Relaxed surfaces of RbPb26Se26F (R3m)

Miller indices refer to the conventional cell with roughly a = 12.9 Å, c = 31.7 Å. A slab's termination, or an adsorbate's site, needn't be the most stable one. Unless it was free, the lattice is the bulk crystal's, which may come from another functional.

A (01-12) slab (2 F, 52 Pb, 2 Rb and 52 Se atoms), relaxed in r2SCAN with the first 36 atoms held:
108
Lattice="13.1066 0 0 0 13.1206 0 0 0 31.8759" pbc="T T F"
Pb 6.553 2.208 14.239
Se 4.217 4.228 14.238
Se 8.89 4.228 14.238
Se 0 4.381 14.236
Pb 2.171 6.555 14.24
Pb 10.936 6.555 14.24
Se 0 8.726 14.234
Se 4.17 8.936 14.226
Se 8.937 8.936 14.226
Pb 2.187 10.936 14.236
Pb 10.92 10.936 14.236
Pb 6.553 11.008 14.242
Se 4.381 13.112 14.236
Se 8.726 13.112 14.236
Pb 2.085 2.144 14.273
Pb 11.022 2.144 14.273
Rb 6.553 6.609 14.267
F 0 0.595 14.653
Pb 0 0.061 17.223
Pb 4.376 0.014 17.335
Pb 8.731 0.014 17.335
Se 2.186 2.197 17.329
Se 6.553 2.189 17.325
Se 10.921 2.197 17.329
Pb 4.354 4.374 17.329
Pb 8.752 4.374 17.329
Se 2.182 6.567 17.327
Se 10.925 6.567 17.327
Pb 0 8.769 17.332
Se 2.197 10.931 17.326
Se 6.553 10.941 17.326
Se 10.91 10.931 17.326
Pb 0 4.42 17.353
Pb 4.338 8.795 17.376
Pb 8.768 8.795 17.376
Se 6.553 6.555 17.598
Pb 2.2 2.239 8.148
Pb 6.553 2.224 8.143
Pb 10.907 2.239 8.148
Se 4.363 4.345 8.095
Se 8.744 4.345 8.095
Se 0 4.355 8.089
Pb 2.178 6.596 8.138
Pb 6.553 6.582 8.068
Pb 10.928 6.596 8.138
Se 0 8.722 8.095
Se 4.354 8.738 8.078
Se 8.752 8.738 8.078
Pb 2.214 10.941 8.146
Pb 10.892 10.941 8.146
Pb 6.553 10.989 8.139
Se 4.371 13.098 8.096
Se 8.735 13.098 8.096
Se 0 13.101 8.291
Se 6.553 6.546 10.895
Pb 4.369 0.009 11.01
Pb 8.738 0.009 11.01
Se 2.182 2.179 11.011
Se 6.553 2.179 11.022
Se 10.924 2.179 11.011
Pb 0 4.379 10.997
Pb 4.371 4.381 11.018
Pb 8.736 4.381 11.018
Se 2.184 6.552 11.018
Se 10.923 6.552 11.018
Pb 0 8.747 11.009
Pb 4.375 8.748 10.985
Pb 8.732 8.748 10.985
Se 2.196 10.915 11.01
Se 6.553 10.929 11.019
Se 10.911 10.915 11.01
Pb 0 0.006 11.066
Se 0 0.024 20.367
Se 4.373 0.007 20.518
Se 8.734 0.007 20.518
Pb 2.143 2.158 20.529
Pb 6.553 2.218 20.537
Pb 10.963 2.158 20.529
Se 0 4.378 20.521
Se 4.355 4.373 20.529
Se 8.752 4.373 20.529
Pb 2.198 6.572 20.538
Pb 10.908 6.572 20.538
Se 0 8.752 20.525
Se 4.363 8.763 20.503
Se 8.743 8.763 20.503
Pb 6.553 10.947 20.51
Pb 6.553 6.612 20.556
Pb 2.134 10.99 20.569
Pb 10.972 10.99 20.569
F 6.553 7.297 22.959
Pb 4.3 4.299 23.392
Pb 8.807 4.299 23.392
Pb 0 4.499 23.399
Pb 0 8.751 23.394
Pb 4.457 8.757 23.381
Pb 8.649 8.757 23.381
Pb 4.39 13.116 23.391
Pb 8.716 13.116 23.391
Se 6.553 2.161 23.452
Se 2.346 2.32 23.48
Se 10.761 2.32 23.48
Se 2.16 6.552 23.454
Se 10.947 6.552 23.454
Se 2.332 10.804 23.46
Se 10.775 10.804 23.46
Se 6.553 10.942 23.452
Rb 0 0.001 24.066

A (01-12) slab (2 F, 52 Pb, 2 Rb and 52 Se atoms), relaxed in r2SCAN with the first 36 atoms held:
108
Lattice="13.1066 0 0 0 13.1206 0 0 0 31.377" pbc="T T F"
Se 6.553 6.562 13.928
Pb 0 0 14.139
Se 2.184 2.186 14.125
Se 6.553 2.182 14.139
Se 10.923 2.186 14.125
Pb 0 4.385 14.141
Se 2.183 6.555 14.137
Se 10.924 6.555 14.137
Pb 0 8.753 14.147
Pb 4.37 8.751 14.126
Pb 8.737 8.751 14.126
Se 2.196 10.919 14.124
Se 6.553 10.934 14.139
Se 10.911 10.919 14.124
Pb 4.366 0.01 14.152
Pb 8.741 0.01 14.152
Pb 4.375 4.384 14.154
Pb 8.732 4.384 14.154
Pb 6.553 2.208 17.236
Se 4.217 4.228 17.235
Se 8.89 4.228 17.235
Se 0 4.381 17.233
Pb 2.171 6.555 17.237
Pb 10.936 6.555 17.237
Se 0 8.726 17.231
Se 4.17 8.936 17.223
Se 8.937 8.936 17.223
Pb 2.187 10.936 17.233
Pb 10.92 10.936 17.233
Pb 6.553 11.008 17.239
Se 4.381 13.112 17.233
Se 8.726 13.112 17.233
Pb 2.085 2.144 17.27
Pb 11.022 2.144 17.27
Rb 6.553 6.609 17.264
F 0 0.595 17.65
Rb 0 13.111 7.345
Se 6.553 2.132 8.019
Se 2.345 2.299 7.996
Se 10.761 2.299 7.996
Se 2.165 6.521 8.02
Se 10.941 6.521 8.02
Se 2.321 10.778 8.011
Se 10.786 10.778 8.011
Se 6.553 10.917 8.023
Pb 4.395 0 8.08
Pb 8.711 0 8.08
Pb 4.283 4.296 8.08
Pb 8.824 4.296 8.08
Pb 0 4.473 8.075
Pb 0 8.749 8.075
Pb 4.452 8.748 8.093
Pb 8.655 8.748 8.093
F 6.553 7.233 8.543
Pb 6.553 2.199 10.938
Se 4.362 4.36 10.948
Se 8.745 4.36 10.948
Pb 2.191 6.557 10.94
Pb 6.553 6.608 10.916
Pb 10.916 6.557 10.94
Se 0 8.734 10.945
Pb 2.163 10.949 10.917
Pb 10.944 10.949 10.917
Pb 2.164 2.167 10.977
Pb 10.942 2.167 10.977
Se 0 4.353 10.952
Se 4.364 8.741 10.971
Se 8.742 8.741 10.971
Pb 6.553 10.942 10.967
Se 4.369 13.108 10.953
Se 8.738 13.108 10.953
Se 0 13.117 11.217
Pb 0 0.041 20.29
Se 2.185 2.198 20.433
Se 6.553 2.195 20.448
Se 10.921 2.198 20.433
Se 2.196 10.933 20.434
Se 10.91 10.933 20.434
Pb 4.372 0.006 20.463
Pb 8.734 0.006 20.463
Pb 0 4.394 20.477
Pb 4.379 4.389 20.465
Pb 8.727 4.389 20.465
Se 2.184 6.569 20.452
Se 10.923 6.569 20.452
Pb 0 8.757 20.46
Pb 4.371 8.753 20.499
Pb 8.736 8.753 20.499
Se 6.553 10.943 20.452
Se 6.553 6.563 20.608
Se 0 0.027 23.203
Pb 2.172 2.169 23.311
Pb 6.553 2.189 23.328
Pb 10.935 2.169 23.311
Pb 2.187 6.556 23.333
Pb 10.919 6.556 23.333
Pb 2.179 10.933 23.306
Pb 6.553 10.941 23.334
Pb 10.928 10.933 23.306
Se 4.37 0.01 23.371
Se 8.736 0.01 23.371
Se 0 4.383 23.377
Se 4.357 4.372 23.38
Se 8.749 4.372 23.38
Pb 6.553 6.532 23.432
Se 0 8.757 23.368
Se 4.35 8.775 23.39
Se 8.756 8.775 23.39
